Relaxed surfaces of Sr2Pa2O7 (Fd-3m)

Miller indices refer to the conventional cell with roughly a = 11.2 Å. A slab's termination, or an adsorbate's site, needn't be the most stable one. Unless it was free, the lattice is the bulk crystal's, which may come from another functional.

A (111) slab (56 O, 16 Pa and 16 Sr atoms), relaxed in r2SCAN with the first 38 atoms held:
88
Lattice="8.0242 0 0 0 13.8984 0 0 0 28.6035" pbc="T T F"
Sr 2.006 1.158 12.185
Pa 6.018 1.158 12.185
Pa 0 4.633 12.185
Pa 4.012 4.633 12.185
Pa 2.006 8.107 12.185
Sr 6.018 8.107 12.185
Pa 0 11.582 12.185
Pa 4.012 11.582 12.185
O 2.006 3.956 12.664
O 0.417 6.709 12.664
O 3.595 6.709 12.664
O 6.018 10.905 12.664
O 4.429 13.658 12.664
O 7.608 13.658 12.664
O 6.018 1.639 14.302
O 4.429 4.392 14.302
O 7.608 4.392 14.302
O 2.006 8.588 14.302
O 0.417 11.341 14.302
O 3.595 11.341 14.302
O 2.006 1.158 14.642
O 6.018 8.107 14.642
Sr 0 0 15.461
Sr 4.012 0 15.461
Sr 2.006 3.475 15.461
Pa 6.018 3.475 15.461
Sr 0 6.949 15.461
Sr 4.012 6.949 15.461
Pa 2.006 10.424 15.461
Sr 6.018 10.424 15.461
O 2.006 5.791 16.28
O 6.018 12.74 16.28
O 4.429 2.557 16.62
O 7.608 2.557 16.62
O 6.018 5.31 16.62
O 0.417 9.506 16.62
O 3.595 9.506 16.62
O 2.006 12.259 16.62
O 2.033 3.975 7.947
O 6.05 10.951 7.909
O 3.653 6.712 7.971
O 6.02 3.429 8.44
O 2.03 10.401 8.368
Pa 2.089 5.789 8.783
Pa 6.018 12.608 8.835
Sr 3.961 9.113 8.924
Sr 0.111 2.629 9.019
Sr 3.917 2.564 9.008
Sr 5.808 5.729 9.075
Sr 0.011 9.418 9.092
Sr 2.034 12.561 9.197
O 2.007 1.049 9.562
O 6.113 8.075 9.683
O 6.024 0.426 9.884
O 4.402 11.94 9.998
O 7.659 11.897 9.978
O 3.588 4.874 10.1
O 0.441 4.958 10.062
O 1.933 7.61 10.054
O 4.437 2.501 11.633
O 7.602 2.513 11.63
O 3.608 9.531 11.637
O 6.011 5.304 11.672
O 0.406 9.551 11.655
O 2.007 12.272 11.685
O 7.715 7.078 17.804
O 0.26 0.171 17.995
O 3.696 0.275 18.035
O 2.002 3.131 17.984
O 4.395 7.075 18.206
O 6.069 10.006 18.194
Sr 2.022 5.795 18.532
Sr 6.004 12.722 18.539
Pa 0.13 2.259 18.732
Pa 3.914 2.279 18.734
Pa 6.127 5.947 18.748
Pa 1.947 12.88 18.736
Pa 7.896 9.099 18.753
Pa 3.96 9.278 18.857
O 1.799 8.453 19.09
O 3.523 11.586 19.069
O 6.065 1.671 19.16
O 4.408 4.239 19.182
O 7.685 4.368 19.159
O 0.493 11.379 19.161
O 1.875 1.235 19.758
O 6.627 7.632 19.914
O 4.223 9.202 20.675

A (211) slab (70 O, 20 Pa and 20 Sr atoms), relaxed in r2SCAN:
110
Lattice="8.0242 0 0 0 19.6553 0 0 0 27.082" pbc="T T F"
O 3.325 0.903 7.187
O 0.237 0.269 7.745
Pa 3.615 2.67 8.006
Sr 4.054 13.316 8.091
O 3.899 15.678 8.156
O 1.326 17.101 8.455
Pa 1.83 19.237 8.568
O 5.404 2.304 8.681
O 5.939 7.837 8.682
Pa 5.884 9.71 9.05
O 2.496 12.061 9.018
O 1.936 7.545 9.23
O 5.858 11.736 9.197
Sr 6.196 19.621 9.182
O 3.424 4.152 9.438
O 2.352 1.743 9.494
Sr 1.925 9.829 9.455
O 6.176 17.043 9.565
O 3.608 18.636 9.645
Pa 4.039 16.444 9.945
O 0.318 3.998 9.955
Sr 7.983 6.545 10.142
Pa 0.157 16.538 10.125
Sr 3.921 6.632 10.192
O 0.522 18.737 10.269
O 7.534 9.563 10.367
O 4.494 14.21 10.372
O 7.583 14.332 10.378
O 4.355 9.423 10.453
O 2.058 15.841 10.88
Sr 6.058 3.279 11.037
Pa 1.865 3.387 10.989
Pa 6.081 13.125 11.193
Sr 2.021 13.228 11.233
O 6.056 0.831 11.344
O 5.94 5.753 11.254
O 1.994 5.468 11.718
O 1.974 10.315 11.919
O 4.479 16.906 12.085
O 4.539 11.91 12.241
O 7.654 11.99 12.153
O 7.665 16.881 12.23
O 3.463 2.776 12.337
Sr 4.107 19.547 12.403
O 0.403 2.675 12.507
Sr 7.968 19.553 12.542
Pa 3.976 9.894 12.635
Pa 7.969 9.889 12.563
O 0.342 7.771 12.678
O 3.575 7.781 12.717
O 6.018 14.245 13.042
O 5.975 9.381 13.226
Pa 1.957 6.552 13.541
Sr 5.962 6.552 13.541
O 2.078 13.876 13.539
Sr 2.055 16.379 13.541
Pa 6.026 16.379 13.541
O 2.078 18.882 13.543
O 5.975 3.723 13.856
O 6.018 18.514 14.04
Pa 3.976 3.21 14.447
O 0.342 5.333 14.404
O 3.575 5.323 14.365
Pa 7.969 3.215 14.519
Sr 7.968 13.206 14.54
O 0.403 10.429 14.575
O 3.463 10.327 14.745
Sr 4.107 13.211 14.679
O 4.539 1.193 14.841
O 7.654 1.113 14.929
O 7.665 15.878 14.852
O 4.479 15.853 14.997
O 1.974 2.789 15.163
O 1.994 7.635 15.364
O 6.056 12.272 15.738
O 5.94 7.35 15.828
Sr 2.021 19.531 15.849
Pa 6.081 19.634 15.889
Sr 6.058 9.825 16.045
Pa 1.865 9.716 16.093
O 2.058 16.918 16.202
O 4.355 3.68 16.629
O 7.534 3.54 16.715
O 7.583 18.426 16.704
O 4.494 18.548 16.71
O 0.522 14.022 16.813
Sr 3.921 6.471 16.89
Sr 7.983 6.559 16.94
Pa 0.157 16.221 16.957
O 0.318 9.106 17.127
Pa 4.039 16.315 17.137
O 3.608 14.123 17.437
O 6.176 15.716 17.517
Sr 1.925 3.274 17.627
O 3.424 8.952 17.644
O 2.352 11.361 17.588
O 5.858 1.368 17.885
O 1.936 5.558 17.852
Sr 6.196 13.138 17.9
Pa 5.884 3.394 18.032
O 2.496 1.042 18.064
O 5.939 5.267 18.4
O 5.404 10.799 18.401
Pa 1.83 13.522 18.514
O 1.326 15.657 18.627
O 3.899 17.081 18.926
Sr 4.054 19.443 18.991
Pa 3.615 10.434 19.076
O 0.237 12.834 19.337
O 3.325 12.2 19.895

A (111) slab (28 O, 8 Pa and 8 Sr atoms), relaxed in r2SCAN with the first 18 atoms held:
44
Lattice="8.0242 0 0 -4.0121 6.9492 0 0 0 26.9656" pbc="T T F"
O 4.429 0.241 11.706
O 7.608 0.241 11.706
O 6.018 2.993 11.706
Pa 0 2.316 12.185
Pa 4.012 2.316 12.185
Sr -2.006 5.791 12.185
Pa 2.006 5.791 12.185
O 2.006 1.639 12.664
O 0.417 4.392 12.664
O 3.595 4.392 12.664
O -0.417 2.076 14.302
O 4.429 2.076 14.302
O 2.006 6.272 14.302
O -2.006 5.791 14.642
Sr 2.006 1.158 15.461
Pa 6.018 1.158 15.461
Sr 0 4.633 15.461
Sr 4.012 4.633 15.461
O 2.006 1.544 8.038
O 0.334 4.44 8.038
O 3.678 4.44 8.038
O 6.018 1.158 8.55
Pa 2.006 3.475 8.714
Sr -2.006 3.513 8.966
Sr -3.979 6.93 8.966
Sr -0.033 6.93 8.966
O -2.006 5.791 9.822
O 0.427 2.563 10.185
O 3.585 2.563 10.185
O 2.006 5.298 10.185
O 2.006 3.475 16.431
O 4.41 0.23 16.725
O 7.626 0.23 16.725
O 6.018 3.015 16.725
O 2.006 0.701 18.413
O -0.396 4.861 18.413
O 4.408 4.861 18.413
Sr 2.006 3.475 18.661
Pa 4.027 0.008 18.765
Pa 8.01 0.008 18.765
Pa 6.018 3.458 18.765
O -0.411 2.079 19.292
O 4.423 2.079 19.292
O 2.006 6.265 19.292

A (111) slab (28 O, 8 Pa and 8 Sr atoms), relaxed in r2SCAN with the first 18 atoms held:
44
Lattice="8.0242 0 0 -4.0121 6.9492 0 0 0 26.9656" pbc="T T F"
O 4.429 0.241 11.706
O 7.608 0.241 11.706
O 6.018 2.993 11.706
Pa 0 2.316 12.185
Pa 4.012 2.316 12.185
Sr -2.006 5.791 12.185
Pa 2.006 5.791 12.185
O 2.006 1.639 12.664
O 0.417 4.392 12.664
O 3.595 4.392 12.664
O -0.417 2.076 14.302
O 4.429 2.076 14.302
O 2.006 6.272 14.302
O -2.006 5.791 14.642
Sr 2.006 1.158 15.461
Pa 6.018 1.158 15.461
Sr 0 4.633 15.461
Sr 4.012 4.633 15.461
O 2.006 1.543 8.035
O 0.333 4.44 8.035
O 3.679 4.44 8.035
O 6.018 1.158 8.542
Pa 2.006 3.475 8.719
Sr -2.006 3.513 8.961
Sr -3.979 6.93 8.961
Sr -0.033 6.93 8.961
O -2.006 5.791 9.825
O 0.43 2.565 10.181
O 3.582 2.565 10.181
O 2.006 5.295 10.181
O 2.006 3.475 16.502
O 4.351 0.196 16.661
O 7.686 0.196 16.661
O 6.018 3.084 16.661
O 2.006 0.661 18.593
O -0.431 4.881 18.593
O 4.443 4.881 18.593
Pa 4.096 0.049 18.727
Pa 7.94 0.049 18.727
Pa 6.018 3.377 18.727
Sr 2.006 3.475 18.754
O -0.371 2.102 19.377
O 4.383 2.102 19.377
O 2.006 6.219 19.377

A (331) slab (56 O, 16 Pa and 16 Sr atoms), relaxed in r2SCAN with the first 31 atoms held:
88
Lattice="8.0242 0 0 4.0121 17.4884 0 0 0 25.6683" pbc="T T F"
O 6.018 4.489 10.894
O 3.595 10.95 11.004
O 8.441 10.95 11.004
O 2.006 1.728 11.545
Pa 4.012 0.92 11.735
Pa 8.024 0.92 11.735
Sr 6.018 9.665 11.735
Pa 10.03 9.665 11.735
O 6.018 0.113 11.925
O 3.595 8.38 12.466
O 8.441 8.38 12.466
O 6.018 14.84 12.576
O 10.03 14.267 12.712
O 4.429 2.666 12.957
O 7.608 2.666 12.957
Sr 2.006 4.142 13.037
Pa 6.018 4.142 13.037
Sr 4.012 12.886 13.037
Sr 8.024 12.886 13.037
O 4.429 5.618 13.117
O 7.608 5.618 13.117
O 6.018 11.506 13.362
O 10.03 10.932 13.498
O 4.429 17.393 13.608
O 7.608 17.393 13.608
O 6.018 8.171 14.148
Pa 4.012 7.364 14.339
Pa 8.024 7.364 14.339
Pa 6.018 16.108 14.339
Sr 10.03 16.108 14.339
O 2.006 6.556 14.529
O 3.691 7.514 7.771
O 8.345 7.514 7.771
Pa 2.006 8.539 7.837
O 3.538 10.313 7.922
O 8.499 10.313 7.922
Sr 6.018 8.617 8.052
O 10.03 16.278 8.258
Sr 4.002 17.194 8.261
Sr 8.034 17.194 8.261
O 6.018 15.739 8.448
O 4.364 4.319 8.558
O 7.673 4.319 8.558
O 10.03 12.712 8.929
Pa 6.018 3.35 9.084
O 6.018 11.143 9.135
Pa 3.966 11.892 9.141
Pa 8.071 11.892 9.141
Sr 2.006 3.453 9.327
O 4.415 1.747 9.686
O 7.622 1.747 9.686
O 2.006 8.373 9.961
O 6.018 7.848 10.133
O 4.399 13.624 10.224
O 7.637 13.624 10.224
Sr 4.037 6.425 10.475
Sr 8 6.425 10.475
Pa 6.018 15.142 10.453
Sr 10.03 15.136 10.574
O 4.373 16.564 10.563
O 7.664 16.564 10.563
O 2.006 5.124 10.757
O 4.254 14.702 14.905
O 7.783 14.702 14.905
O 6.018 3.73 15.076
O 2.006 3.215 15.166
Sr 6.018 10.491 15.43
O 3.792 12.094 15.43
O 8.244 12.094 15.43
O 3.604 9.182 15.482
O 8.432 9.182 15.482
O 6.018 0.576 15.579
Sr 4.007 1.771 15.622
Sr 8.029 1.771 15.622
Pa 10.03 10.679 15.716
O 6.018 17.465 15.756
O 4.483 6.245 16.079
O 7.553 6.245 16.079
Sr 2.006 4.866 16.677
Pa 4.175 13.666 16.699
Pa 7.861 13.666 16.699
O 10.03 14.304 16.761
Pa 6.018 4.838 16.95
O 6.018 14.856 16.928
O 6.018 12.419 17.001
O 4.376 3.788 17.413
O 7.66 3.788 17.413
O 10.03 11.569 17.466

A (110) slab (42 O, 12 Pa and 12 Sr atoms), relaxed in r2SCAN with the first 22 atoms held:
66
Lattice="8.0242 0 0 0 11.348 0 0 0 25.9469" pbc="T T F"
O 4.429 4.255 11.762
O 7.608 4.255 11.762
O 0.417 7.092 11.762
O 3.595 7.092 11.762
Sr 2.006 2.837 12.179
Pa 6.018 2.837 12.179
Pa 2.006 8.511 12.179
Sr 6.018 8.511 12.179
O 4.429 1.418 12.595
O 7.608 1.418 12.595
O 0.417 9.929 12.595
O 3.595 9.929 12.595
Pa 0 0 14.185
Pa 4.012 0 14.185
O 2.006 0.829 14.185
O 6.018 3.666 14.185
O 2.006 4.255 14.185
Sr 0 5.674 14.185
Sr 4.012 5.674 14.185
O 6.018 7.092 14.185
O 2.006 7.682 14.185
O 6.018 10.519 14.185
O 4.363 1.568 7.943
O 7.673 1.568 7.943
O 0.351 9.78 7.943
O 3.661 9.78 7.943
Pa 6.018 2.666 8.168
Pa 2.006 8.682 8.168
Sr 2.006 2.737 8.427
Sr 6.018 8.611 8.427
O 4.499 4.222 8.639
O 7.537 4.222 8.639
O 0.487 7.126 8.639
O 3.525 7.126 8.639
Sr 0 0 10.028
Sr 4.012 0 10.028
O 2.006 4.751 10.136
Pa 0 5.674 10.102
Pa 4.012 5.674 10.102
O 6.018 6.597 10.136
O 6.018 1.949 10.245
O 2.006 9.399 10.245
O 2.006 1.405 10.265
O 6.018 9.943 10.265
O 4.394 1.44 15.771
O 7.642 1.44 15.771
O 0.382 9.908 15.771
O 3.63 9.908 15.771
Sr 2.006 2.656 16.028
Sr 6.018 8.692 16.028
Pa 6.018 2.812 16.213
Pa 2.006 8.536 16.213
O 4.235 4.28 16.756
O 7.801 4.28 16.756
O 0.223 7.067 16.756
O 3.789 7.067 16.756
Sr 0 0 17.979
Sr 4.012 0 17.979
O 2.006 1.276 17.964
O 6.018 2.101 18.023
O 2.006 9.247 18.023
O 6.018 10.072 17.964
Pa 0 5.674 18.178
Pa 4.012 5.674 18.178
O 2.006 5.507 18.881
O 6.018 5.841 18.881

A (111) slab (84 O, 24 Pa and 24 Sr atoms), relaxed in r2SCAN with the first 57 atoms held:
132
Lattice="13.8984 0 0 6.9492 12.0363 0 0 0 28.6035" pbc="T T F"
Pa 2.316 0 12.185
Pa 9.266 0 12.185
Sr 5.791 2.006 12.185
Pa 12.74 2.006 12.185
Pa 2.316 4.012 12.185
Pa 9.266 4.012 12.185
Pa 5.791 6.018 12.185
Sr 12.74 6.018 12.185
Pa 9.266 8.024 12.185
Pa 16.215 8.024 12.185
Sr 5.791 10.03 12.185
Pa 12.74 10.03 12.185
O 11.341 0.417 12.664
O 8.588 2.006 12.664
O 11.341 3.595 12.664
O 4.392 4.429 12.664
O 15.538 6.018 12.664
O 4.392 7.608 12.664
O 11.341 8.441 12.664
O 8.588 10.03 12.664
O 11.341 11.62 12.664
O 2.076 0.417 14.302
O 13.221 2.006 14.302
O 2.076 3.595 14.302
O 9.025 4.429 14.302
O 6.272 6.018 14.302
O 9.025 7.608 14.302
O 15.974 8.441 14.302
O 13.221 10.03 14.302
O 15.974 11.62 14.302
O 5.791 2.006 14.642
O 12.74 6.018 14.642
O 5.791 10.03 14.642
Sr 4.633 0 15.461
Sr 11.582 0 15.461
Pa 1.158 2.006 15.461
Sr 8.107 2.006 15.461
Sr 4.633 4.012 15.461
Sr 11.582 4.012 15.461
Pa 8.107 6.018 15.461
Sr 15.057 6.018 15.461
Sr 4.633 8.024 15.461
Sr 11.582 8.024 15.461
Sr 8.107 10.03 15.461
Pa 15.057 10.03 15.461
O 10.424 2.006 16.28
O 3.475 6.018 16.28
O 10.424 10.03 16.28
O 0.241 0.417 16.62
O 2.993 2.006 16.62
O 14.139 3.595 16.62
O 7.19 4.429 16.62
O 9.943 6.018 16.62
O 7.19 7.608 16.62
O 14.139 8.441 16.62
O 16.892 10.03 16.62
O 14.139 11.62 16.62
O 11.338 0.345 7.987
O 8.528 1.967 7.987
O 4.456 4.396 7.988
O 4.456 7.641 7.987
O 8.528 10.069 7.988
O 11.338 11.691 7.987
O 1.16 2.004 8.494
O 8.105 6.019 8.494
O 15.058 10.032 8.494
Pa 10.334 1.85 8.787
Pa 3.655 6.018 8.786
Pa 10.334 10.186 8.786
Sr 6.911 0.03 8.903
Sr 3.52 2.025 8.903
Sr 6.944 3.964 8.903
Sr 6.943 8.073 8.903
Sr 17.418 10.012 8.903
Sr 20.808 12.007 8.903
Sr 13.983 3.866 9.248
Sr 10.255 6.018 9.248
Sr 13.983 8.171 9.248
O 12.74 6.018 9.55
O 5.791 2.006 9.825
O 5.791 10.03 9.825
O 9.496 0.399 10.142
O 12.224 2.129 10.094
O 9.631 3.626 10.094
O 16.367 4.521 10.095
O 5.33 6.019 10.142
O 16.366 7.515 10.095
O 9.631 8.41 10.095
O 12.223 9.907 10.095
O 9.497 11.637 10.142
O 14.124 0.418 11.751
O 3 2.021 11.752
O 14.106 3.654 11.762
O 7.199 4.417 11.751
O 10.01 6.019 11.762
O 7.199 7.62 11.752
O 14.105 8.383 11.762
O 16.898 10.015 11.751
O 14.123 11.617 11.751
O 7.833 2.006 17.97
O 11.721 4.252 17.967
O 18.668 11.799 17.97
O 4.788 0.305 18.098
O 4.788 3.708 18.098
O 14.712 6.036 18.096
O 11.77 7.735 18.096
O 4.819 8.311 18.098
O 7.766 10.012 18.098
Sr 10.424 2.006 18.471
Sr 3.475 6.018 18.479
Sr 10.424 10.03 18.479
Pa 6.92 0.146 18.67
Pa 3.529 2.006 18.673
Pa 6.92 3.867 18.67
Pa 13.787 4.109 18.672
Pa 10.564 5.97 18.672
Pa 13.872 7.978 18.674
Pa 6.922 8.071 18.673
Pa 17.514 10.078 18.67
Pa 20.736 11.938 18.67
O 2.038 0.474 19.136
O 13.212 2.007 19.147
O 15.936 3.54 19.136
O 9.031 4.421 19.147
O 6.34 6.014 19.136
O 8.996 7.547 19.136
O 15.944 8.5 19.136
O 13.288 10.034 19.136
O 15.978 11.626 19.147
O 6.017 2.007 19.735
O 12.626 5.82 19.738
O 19.577 10.226 19.735
